Relaxed crystal structures

Ti2IrGa2 (I4/mmm), relaxed in r2SCAN:
{"group": "I4/mmm", "cell": {"a": 2.948, "c": 17.831}, "sites": [["Ir", "2a", 0, 0, 0], ["Ti", "4e", 0, 0, 0.4045], ["Ga", "4e", 0, 0, 0.1953]]}
